Relaxed structures from a DFT study of Mn on Ga's site at the P core of the 30° Shockley partial in GaP (F-43m)

They can include metastable forms and reference structures, such as a clean host or a free molecule. Learned potentials proposed many of the starting structures, and made any amorphous part.

The defect in the dipole's cell (Ga287MnP288, net moment 4 μB), relaxed in r2SCAN:
576
Lattice="20.6184 -18.908 0.9328 19.5518 18.908 -0.8187 0 0 15.4207" pbc="T T T"
P 12.014 9.046 -0.344
Ga 27.587 9.81 -0.278
P 16.533 5.9 -0.174
Ga 25.429 6.656 -0.197
P 18.737 9.034 -0.155
P 25.386 9.006 -0.198
Ga 14.259 9.825 -0.223
P 14.286 12.191 -0.197
P 21.067 2.738 -0.067
Ga 16.602 3.545 -0.111
Ga 23.283 3.522 -0.092
P 23.213 5.877 -0.144
Ga 18.765 6.676 -0.143
Ga 20.965 9.814 -0.148
P 20.969 12.174 -0.113
Ga 16.528 12.972 -0.124
Ga 23.192 12.953 -0.138
P 23.22 15.314 -0.065
Ga 21.18 0.381 0.045
P 16.594 15.333 -0.041
Ga 18.836 16.133 -0.014
P 12.484 -0.422 0.142
Ga 14.639 0.408 0.052
Ga 25.829 -2.747 0.229
Ga 12.521 -2.78 0.278
P 28.169 -6.671 0.388
Mn 10.305 -6.092 0.421
P 30.427 -3.448 0.388
Ga 30.408 -5.835 0.481
P 10.419 -3.778 0.502
P 8.061 -6.774 0.615
Ga 5.876 -2.802 0.699
Ga 32.695 -2.7 0.826
P 5.914 -0.422 0.829
Ga 3.766 0.419 0.932
P 39.646 -0.407 1.062
Ga 37.442 0.398 1.118
P 32.87 -0.353 1.227
P 4.062 2.769 1.156
Ga 6.333 3.535 1.22
P 6.386 5.899 1.318
Ga 33.162 3.611 1.436
P 33.195 5.963 1.468
Ga 8.639 6.661 1.5
P 9.224 -0.621 1.626
P 10.985 2.695 1.627
P 30.952 2.889 1.606
Ga 28.754 6.73 1.609
P 28.727 9.076 1.63
Ga 10.893 9.86 1.559
Ga 13.214 3.531 1.734
P 13.16 5.893 1.659
P 26.556 5.899 1.723
Ga 15.399 6.679 1.739
P 15.384 9.041 1.718
Ga 24.292 9.805 1.74
P 17.724 2.749 1.841
P 24.405 2.744 1.839
Ga 26.614 3.537 1.776
P 19.881 5.887 1.793
Ga 22.105 6.667 1.785
P 22.072 9.025 1.777
Ga 17.62 9.821 1.771
P 17.636 12.183 1.805
P 24.277 12.162 1.781
Ga 19.867 12.968 1.825
P 28.888 -0.391 1.882
Ga 24.536 0.386 1.936
Ga 19.948 3.53 1.85
P 19.921 15.33 1.905
Ga 22.149 16.127 1.889
P 15.655 -0.393 2.034
P 22.324 -0.405 1.973
Ga 11.308 0.372 1.999
Ga 17.865 0.395 1.992
P 18.012 -16.141 2.118
Ga 20.235 -15.344 2.088
P 20.235 -3.544 2.106
Ga 15.789 -2.75 2.135
Ga 22.459 -2.761 2.109
P 20.295 -12.983 2.161
Ga 15.86 -12.176 2.216
Ga 22.527 -12.198 2.173
P 15.861 -9.819 2.236
P 22.549 -9.836 2.2
Ga 24.785 -9.054 2.245
Ga 18.083 -9.042 2.198
P 18.062 -6.683 2.18
P 24.778 -6.691 2.218
Ga 13.59 -5.897 2.247
Ga 20.288 -5.902 2.168
P 13.585 -3.543 2.227
P 26.975 -3.536 2.198
Ga 29.207 -2.709 2.239
Ga 30.941 0.63 2.239
Ga 11.383 -9.029 2.342
Ga 27.015 -5.898 2.288
Ga 9.209 -2.91 2.321
P 29.279 -9.865 2.391
P 11.357 -6.653 2.423
P 31.533 -6.667 2.443
Ga 6.94 -5.982 2.521
P 6.986 -3.625 2.57
Ga 7.222 0.382 2.635
Ga 33.786 -5.909 2.652
P 33.841 -3.547 2.735
Ga 36.106 -2.775 2.827
P 2.737 -0.411 2.865
Ga 0.538 0.402 2.919
P 36.34 -0.415 3.028
Ga 34.147 0.367 3.123
P 7.502 2.704 3.137
P 34.248 2.759 3.32
Ga 32.086 6.74 3.408
Ga 9.779 3.445 3.48
Ga 29.886 3.697 3.545
P 9.774 5.835 3.46
P 29.854 6.022 3.537
P 12.014 9.044 3.513
Ga 12.012 6.665 3.562
Ga 14.256 9.829 3.634
Ga 27.626 9.836 3.581
P 14.35 2.744 3.704
P 27.727 2.757 3.696
Ga 16.588 3.53 3.749
P 16.526 5.89 3.683
P 23.227 5.889 3.71
Ga 18.759 6.671 3.714
Ga 25.444 6.68 3.656
P 18.736 9.032 3.701
P 25.412 9.037 3.656
Ga 20.965 9.816 3.708
P 14.278 12.197 3.661
P 20.971 12.179 3.744
Ga 16.52 12.973 3.736
Ga 23.194 12.966 3.721
Ga 27.802 0.374 3.825
P 21.075 2.743 3.786
Ga 23.289 3.529 3.761
P 16.577 15.334 3.824
P 23.26 15.332 3.786
Ga 18.817 16.131 3.845
P 19.006 -0.401 3.911
P 25.606 -0.406 3.903
Ga 14.477 0.394 3.933
Ga 21.212 0.387 3.891
P 21.334 -16.138 4.01
Ga 23.573 -15.343 4.022
Ga 19.119 -2.758 4.026
P 12.233 -0.414 4.044
Ga 16.903 -15.345 4.061
P 16.959 -12.98 4.126
P 23.641 -12.982 4.104
Ga 19.182 -12.194 4.096
P 19.196 -9.831 4.122
Ga 21.425 -9.049 4.123
P 21.41 -6.689 4.104
Ga 16.947 -5.902 4.106
Ga 23.642 -5.909 4.13
P 23.589 -3.55 4.059
P 16.906 -3.545 4.058
Ga 12.443 -2.767 4.143
Ga 25.819 -2.756 4.092
Ga 25.884 -12.203 4.168
P 12.527 -9.815 4.243
P 25.916 -9.835 4.185
Ga 14.749 -9.042 4.171
P 14.725 -6.689 4.16
P 28.172 -6.667 4.241
P 30.443 -3.444 4.238
Ga 28.159 -9.046 4.292
Ga 30.414 -5.832 4.333
P 8.049 -6.718 4.443
Ga 10.242 -5.885 4.355
P 10.223 -3.5 4.352
Ga 5.943 -2.797 4.54
P 6.191 -0.427 4.638
Ga 32.733 -2.731 4.668
Ga 31.011 0.626 4.72
Ga 3.944 0.393 4.754
P 39.582 -0.407 4.934
Ga 37.381 0.4 5.001
P 4.091 2.757 5.002
P 33.062 -0.409 5.071
Ga 6.348 3.529 5.061
P 6.395 5.897 5.163
Ga 33.183 3.618 5.267
P 33.201 5.97 5.318
Ga 8.643 6.663 5.348
P 30.989 2.873 5.423
Ga 10.893 9.863 5.413
P 10.942 2.674 5.508
P 13.149 5.877 5.519
Ga 28.751 6.737 5.489
P 28.737 9.08 5.495
Ga 13.193 3.508 5.599
Ga 26.606 3.542 5.612
P 19.884 5.888 5.647
P 26.553 5.904 5.578
Ga 15.391 6.669 5.594
Ga 22.108 6.668 5.637
P 15.38 9.034 5.571
P 22.075 9.026 5.631
Ga 17.618 9.816 5.625
Ga 24.295 9.805 5.595
P 24.281 12.161 5.635
P 29.067 -0.34 5.726
P 17.729 2.747 5.692
P 24.399 2.745 5.695
Ga 19.952 3.53 5.703
P 17.635 12.179 5.658
Ga 19.866 12.968 5.678
Ga 22.155 16.134 5.729
P 15.673 -0.404 5.831
P 22.302 -0.407 5.844
Ga 17.878 0.392 5.812
Ga 24.505 0.386 5.817
P 19.927 15.331 5.751
Ga 20.224 -15.342 5.945
P 17.997 -16.139 5.976
P 20.291 -12.98 6.017
Ga 22.522 -12.191 6.03
P 18.061 -6.683 6.038
Ga 20.287 -5.904 6.025
P 13.578 -3.564 6.046
P 20.233 -3.545 5.968
P 26.998 -3.519 6.05
Ga 15.783 -2.761 5.973
Ga 22.456 -2.763 5.968
Ga 11.175 0.367 6.049
Ga 15.865 -12.175 6.068
P 15.862 -9.819 6.093
P 22.549 -9.83 6.054
Ga 18.085 -9.041 6.053
Ga 24.787 -9.048 6.101
P 24.786 -6.683 6.072
Ga 13.614 -5.922 6.096
Ga 27.025 -5.885 6.142
Ga 29.236 -2.677 6.087
P 29.28 -9.865 6.244
Ga 11.412 -9.075 6.188
P 11.406 -6.729 6.201
P 31.531 -6.664 6.3
Ga 6.942 -5.973 6.392
Ga 9.154 -2.881 6.394
Ga 33.781 -5.906 6.518
P 6.949 -3.625 6.467
P 33.828 -3.542 6.614
Ga 36.09 -2.763 6.695
P 2.768 -0.402 6.655
Ga 0.563 0.403 6.726
Ga 7.082 0.408 6.691
P 36.27 -0.398 6.925
Ga 34.059 0.426 7.045
P 7.461 2.737 7.014
P 9.156 -0.591 7.073
P 34.234 2.793 7.184
Ga 9.755 3.466 7.349
P 9.765 5.849 7.318
Ga 32.087 6.727 7.271
Ga 29.893 3.592 7.381
P 29.872 5.95 7.383
Ga 12.008 6.669 7.417
P 12.014 9.047 7.367
Ga 27.618 9.828 7.437
P 27.709 2.772 7.541
P 16.532 5.897 7.536
Ga 25.439 6.67 7.514
P 25.408 9.028 7.512
Ga 14.259 9.826 7.488
P 14.285 12.192 7.514
Ga 27.881 0.42 7.618
P 14.373 2.743 7.556
P 21.07 2.741 7.644
Ga 16.598 3.541 7.6
Ga 23.287 3.528 7.619
P 23.221 5.887 7.566
Ga 18.764 6.675 7.568
P 18.737 9.033 7.556
Ga 20.965 9.814 7.563
P 20.966 12.174 7.599
Ga 16.527 12.972 7.588
Ga 23.186 12.957 7.575
P 23.213 15.317 7.646
P 25.667 -0.394 7.729
P 16.595 15.334 7.67
Ga 18.837 16.134 7.698
P 18.966 -0.4 7.773
Ga 14.628 0.398 7.764
Ga 21.181 0.383 7.755
P 21.341 -16.138 7.855
Ga 16.903 -15.341 7.923
Ga 23.58 -15.344 7.866
P 16.888 -3.542 7.913
P 23.599 -3.544 7.912
Ga 19.104 -2.757 7.881
Ga 25.83 -2.748 7.939
P 12.472 -0.441 7.854
P 16.958 -12.977 7.984
P 23.643 -12.983 7.951
Ga 19.182 -12.193 7.953
Ga 25.888 -12.211 8.018
P 19.199 -9.831 7.977
P 25.916 -9.841 8.039
Ga 14.746 -9.047 8.032
Ga 21.428 -9.048 7.979
P 14.726 -6.689 8.022
P 21.417 -6.687 7.957
Ga 16.944 -5.902 7.966
Ga 23.649 -5.905 7.984
Ga 12.494 -2.808 7.991
P 12.526 -9.827 8.112
Ga 28.158 -9.05 8.146
P 28.169 -6.671 8.098
P 30.428 -3.448 8.098
Ga 10.31 -6.057 8.158
Ga 30.408 -5.834 8.191
P 10.347 -3.743 8.177
P 8.066 -6.739 8.29
Ga 5.864 -2.791 8.409
Ga 32.696 -2.699 8.536
P 5.909 -0.413 8.542
Ga 3.76 0.422 8.645
P 39.646 -0.405 8.773
Ga 37.442 0.398 8.828
P 32.871 -0.352 8.937
P 4.059 2.772 8.867
Ga 6.328 3.541 8.932
P 6.384 5.904 9.03
Ga 33.164 3.605 9.147
P 33.199 5.954 9.181
Ga 8.638 6.662 9.211
P 9.216 -0.602 9.336
P 10.985 2.698 9.337
P 30.953 2.887 9.317
Ga 28.758 6.728 9.319
P 28.742 9.073 9.341
Ga 10.893 9.861 9.27
Ga 13.213 3.532 9.444
P 13.161 5.894 9.369
P 26.558 5.9 9.433
Ga 15.4 6.679 9.449
P 15.384 9.041 9.428
Ga 24.298 9.808 9.449
P 24.406 2.745 9.549
Ga 26.615 3.538 9.485
P 19.883 5.888 9.503
Ga 22.107 6.669 9.494
P 22.077 9.028 9.485
Ga 17.62 9.822 9.481
P 17.636 12.183 9.517
P 24.294 12.166 9.483
Ga 19.868 12.969 9.538
P 28.889 -0.392 9.592
Ga 24.537 0.387 9.646
P 17.724 2.747 9.551
Ga 19.948 3.53 9.56
P 19.923 15.331 9.619
Ga 22.152 16.128 9.605
P 15.652 -0.399 9.744
P 22.325 -0.404 9.683
Ga 11.307 0.375 9.709
Ga 17.862 0.392 9.701
P 18.01 -16.14 9.828
Ga 20.233 -15.343 9.798
P 20.237 -3.544 9.816
Ga 15.781 -2.758 9.842
Ga 22.46 -2.761 9.819
P 20.294 -12.982 9.872
Ga 15.862 -12.18 9.926
Ga 22.526 -12.198 9.884
P 15.866 -9.824 9.948
P 22.548 -9.836 9.91
Ga 18.087 -9.043 9.908
P 18.073 -6.685 9.888
P 24.778 -6.692 9.929
Ga 20.295 -5.903 9.877
P 13.577 -3.561 9.931
P 26.975 -3.537 9.908
Ga 29.207 -2.71 9.949
Ga 24.784 -9.055 9.955
Ga 13.617 -5.921 9.962
Ga 27.014 -5.898 9.999
Ga 9.193 -2.89 10.031
Ga 30.942 0.629 9.95
P 29.278 -9.865 10.102
Ga 11.418 -9.078 10.071
P 11.411 -6.731 10.082
P 31.533 -6.666 10.154
Ga 6.957 -5.965 10.233
P 6.978 -3.613 10.281
Ga 7.216 0.387 10.35
Ga 33.785 -5.909 10.363
P 33.841 -3.546 10.446
Ga 36.106 -2.775 10.538
P 2.736 -0.41 10.578
Ga 0.538 0.403 10.632
P 36.34 -0.415 10.739
Ga 34.147 0.366 10.835
P 7.499 2.707 10.847
P 34.248 2.758 11.034
Ga 32.095 6.724 11.129
Ga 9.779 3.444 11.191
P 9.774 5.834 11.17
P 29.857 6.019 11.247
P 12.014 9.044 11.223
Ga 29.886 3.696 11.256
Ga 12.012 6.665 11.272
Ga 14.256 9.829 11.344
Ga 27.63 9.831 11.287
P 14.35 2.743 11.413
P 27.727 2.756 11.406
P 16.526 5.89 11.392
P 23.228 5.889 11.419
Ga 18.76 6.672 11.423
Ga 25.445 6.679 11.366
P 18.738 9.033 11.41
P 25.414 9.036 11.365
Ga 20.967 9.816 11.416
P 14.277 12.197 11.371
Ga 16.52 12.973 11.446
Ga 23.209 12.965 11.429
Ga 27.802 0.373 11.535
P 21.075 2.744 11.496
Ga 16.588 3.53 11.459
Ga 23.29 3.529 11.471
P 20.982 12.179 11.453
P 16.577 15.334 11.535
P 23.268 15.33 11.501
P 19.006 -0.401 11.62
P 25.606 -0.406 11.613
Ga 14.476 0.393 11.642
Ga 21.212 0.387 11.601
Ga 18.817 16.131 11.557
P 21.333 -16.138 11.721
Ga 23.572 -15.342 11.735
Ga 19.119 -2.758 11.734
Ga 16.903 -15.345 11.774
P 16.959 -12.98 11.84
P 23.64 -12.982 11.816
Ga 19.181 -12.194 11.808
P 19.196 -9.831 11.835
Ga 21.425 -9.049 11.835
P 21.41 -6.689 11.817
Ga 16.962 -5.904 11.816
Ga 23.642 -5.909 11.842
P 23.589 -3.551 11.769
P 16.907 -3.546 11.764
Ga 12.446 -2.772 11.848
Ga 25.819 -2.757 11.802
P 12.234 -0.419 11.75
Ga 25.883 -12.203 11.882
P 25.915 -9.835 11.898
Ga 14.755 -9.047 11.887
P 14.752 -6.693 11.868
P 30.442 -3.444 11.949
P 12.544 -9.843 11.968
Ga 28.159 -9.046 12.003
P 28.171 -6.668 11.952
Ga 10.273 -5.916 11.989
Ga 30.413 -5.832 12.044
P 10.233 -3.524 12.041
P 8.069 -6.724 12.142
Ga 5.953 -2.804 12.265
Ga 32.733 -2.731 12.379
P 6.193 -0.433 12.352
Ga 31.011 0.626 12.432
Ga 3.946 0.391 12.468
P 39.581 -0.408 12.645
Ga 37.381 0.401 12.713
P 4.092 2.755 12.713
P 33.062 -0.41 12.782
Ga 6.35 3.524 12.775
P 6.395 5.893 12.876
Ga 33.184 3.616 12.985
P 33.203 5.965 13.041
P 30.988 2.873 13.134
Ga 8.643 6.661 13.059
Ga 10.893 9.862 13.124
P 10.942 2.668 13.217
P 13.148 5.875 13.228
Ga 28.751 6.741 13.197
P 28.736 9.084 13.206
Ga 13.193 3.506 13.308
Ga 26.606 3.542 13.321
P 26.553 5.903 13.288
Ga 15.392 6.669 13.304
Ga 22.107 6.666 13.346
P 15.381 9.034 13.281
P 22.072 9.024 13.339
Ga 17.619 9.816 13.334
Ga 24.293 9.8 13.304
P 24.294 12.155 13.345
P 29.066 -0.34 13.437
P 17.729 2.749 13.402
P 24.398 2.745 13.405
Ga 19.952 3.53 13.413
P 19.883 5.887 13.356
P 17.638 12.179 13.367
Ga 19.87 12.967 13.386
Ga 22.158 16.131 13.442
P 15.676 -0.401 13.539
Ga 17.88 0.394 13.521
Ga 24.505 0.386 13.527
P 19.929 15.33 13.461
P 22.302 -0.407 13.554
P 17.997 -16.139 13.688
Ga 20.224 -15.341 13.657
P 20.29 -12.98 13.729
Ga 22.522 -12.191 13.741
Ga 20.287 -5.904 13.739
P 20.232 -3.545 13.677
Ga 15.786 -2.758 13.679
Ga 22.455 -2.763 13.678
Ga 15.865 -12.173 13.783
P 15.863 -9.817 13.811
P 22.549 -9.829 13.766
Ga 18.084 -9.04 13.768
Ga 24.787 -9.047 13.813
P 18.062 -6.682 13.755
P 24.785 -6.683 13.784
Ga 13.614 -5.921 13.783
P 13.586 -3.56 13.752
P 26.997 -3.519 13.76
Ga 29.235 -2.677 13.797
Ga 11.176 0.358 13.756
Ga 11.408 -9.05 13.885
P 11.415 -6.704 13.858
Ga 27.025 -5.885 13.853
P 29.28 -9.866 13.955
P 31.53 -6.665 14.01
Ga 6.97 -5.999 14.112
Ga 9.193 -2.944 14.114
Ga 33.781 -5.907 14.228
P 6.971 -3.648 14.186
P 33.828 -3.543 14.324
Ga 36.089 -2.764 14.405
P 2.768 -0.405 14.366
Ga 0.564 0.403 14.437
Ga 7.098 0.387 14.401
P 36.27 -0.399 14.636
P 7.469 2.722 14.725
P 9.17 -0.635 14.78
Ga 34.059 0.425 14.757
P 34.235 2.791 14.9
P 9.766 5.846 15.028
Ga 32.08 6.745 14.984
Ga 9.758 3.463 15.059
Ga 29.892 3.596 15.09
P 29.869 5.956 15.093
Ga 12.009 6.667 15.127
Ga 27.88 0.421 15.329
P 14.377 2.75 15.266
P 27.709 2.774 15.251
P 25.667 -0.394 15.44
P 18.965 -0.4 15.483
P 21.342 -16.139 15.566
Ga 16.903 -15.341 15.636
Ga 23.582 -15.346 15.577
P 16.886 -3.54 15.623
P 23.598 -3.544 15.622
Ga 19.103 -2.757 15.591
P 16.959 -12.977 15.697
P 23.644 -12.985 15.662
Ga 19.182 -12.192 15.665
Ga 25.889 -12.212 15.729
P 19.199 -9.83 15.69
P 25.916 -9.842 15.75
Ga 14.736 -9.035 15.744
Ga 21.427 -9.047 15.691
P 14.707 -6.678 15.731
P 21.415 -6.687 15.671
Ga 16.931 -5.9 15.679
Ga 23.647 -5.904 15.696
P 12.511 -9.801 15.821
Ga 28.159 -9.05 15.857
